Relaxed crystal structures

WMn (Pm-3m), relaxed in r2SCAN:
{"group": "Pm-3m", "cell": {"a": 3.027}, "sites": [["Mn", "1a", 0, 0, 0], ["W", "1b", 0.5, 0.5, 0.5]]}

W2MnB2 (P4/mbm), relaxed in r2SCAN:
{"group": "P4/mbm", "cell": {"a": 5.789, "c": 3.165}, "sites": [["Mn", "2a", 0, 0, 0], ["W", "4h", 0.1776, 0.6776, 0.5], ["B", "4g", 0.3869, 0.8869, 0]]}

W7Cr (Im-3m), relaxed in revTPSS:
{"group": "Im-3m", "cell": {"a": 6.24}, "sites": [["Cr", "2a", 0, 0, 0], ["W", "6b", 0, 0.5, 0.5], ["W", "8c", 0.25, 0.25, 0.25]]}

WMnIr2 (Pmm2), relaxed in r2SCAN:
{"group": "Pmm2", "cell": {"a": 2.764, "b": 4.388, "c": 4.748}, "sites": [["Mn", "1a", 0, 0, 0], ["W", "1b", 0, 0.5, 0.3567], ["Ir", "1c", 0.5, 0, 0.5152], ["Ir", "1d", 0.5, 0.5, 0.879]]}

W3MnRh4 (Pmm2), relaxed in r2SCAN:
{"group": "Pmm2", "cell": {"a": 2.753, "b": 8.806, "c": 4.773}, "sites": [["Mn", "1a", 0, 0, 0], ["W", "1b", 0, 0.5, 0.0313], ["W", "2g", 0, 0.2527, 0.3719], ["Rh", "1c", 0.5, 0, 0.509], ["Rh", "1d", 0.5, 0.5, 0.535], ["Rh", "2h", 0.5, 0.2475, 0.8833]]}

W5MnIr6 (Pmm2), relaxed in r2SCAN:
{"group": "Pmm2", "cell": {"a": 2.767, "b": 13.288, "c": 4.808}, "sites": [["Mn", "1a", 0, 0, 0], ["W", "2g", 0, 0.1666, 0.367], ["W", "2g", 0, 0.332, 0.0281], ["W", "1b", 0, 0.5, 0.3752], ["Ir", "1c", 0.5, 0, 0.5147], ["Ir", "2h", 0.5, 0.1643, 0.8816], ["Ir", "2h", 0.5, 0.3308, 0.5268], ["Ir", "1d", 0.5, 0.5, 0.8807]]}

W3CrPt8 (Pmmm), relaxed in r2SCAN:
{"group": "Pmmm", "cell": {"a": 2.769, "b": 8.317, "c": 7.853}, "sites": [["Cr", "1a", 0, 0, 0], ["W", "1c", 0, 0, 0.5], ["W", "2t", 0.5, 0.5, 0.2494], ["Pt", "2m", 0, 0.3358, 0], ["Pt", "2n", 0, 0.3375, 0.5], ["Pt", "4v", 0.5, 0.1641, 0.2511]]}

W3CrPt8 (Fmmm), relaxed in r2SCAN:
{"group": "Fmmm", "cell": {"a": 5.527, "b": 16.662, "c": 7.845}, "sites": [["Cr", "4a", 0, 0, 0], ["W", "4b", 0, 0, 0.5], ["W", "8f", 0.25, 0.25, 0.25], ["Pt", "8h", 0, 0.1697, 0], ["Pt", "8h", 0, 0.3324, 0], ["Pt", "16k", 0.25, 0.0817, 0.25]]}

W3CrPt8 (Pmmm), relaxed in r2SCAN:
{"group": "Pmmm", "cell": {"a": 2.767, "b": 16.588, "c": 3.94}, "sites": [["Cr", "1a", 0, 0, 0], ["W", "1e", 0, 0.5, 0], ["W", "2p", 0.5, 0.2482, 0.5], ["Pt", "2m", 0, 0.1683, 0], ["Pt", "2m", 0, 0.3316, 0], ["Pt", "2p", 0.5, 0.0821, 0.5], ["Pt", "2p", 0.5, 0.4183, 0.5]]}

W3CrPt8 (Cmmm), relaxed in r2SCAN:
{"group": "Cmmm", "cell": {"a": 5.526, "b": 16.68, "c": 3.916}, "sites": [["Cr", "2a", 0, 0, 0], ["W", "2b", 0.5, 0, 0], ["W", "4f", 0.25, 0.25, 0.5], ["Pt", "4i", 0, 0.17, 0], ["Pt", "4i", 0, 0.3326, 0], ["Pt", "8q", 0.2502, 0.0813, 0.5]]}
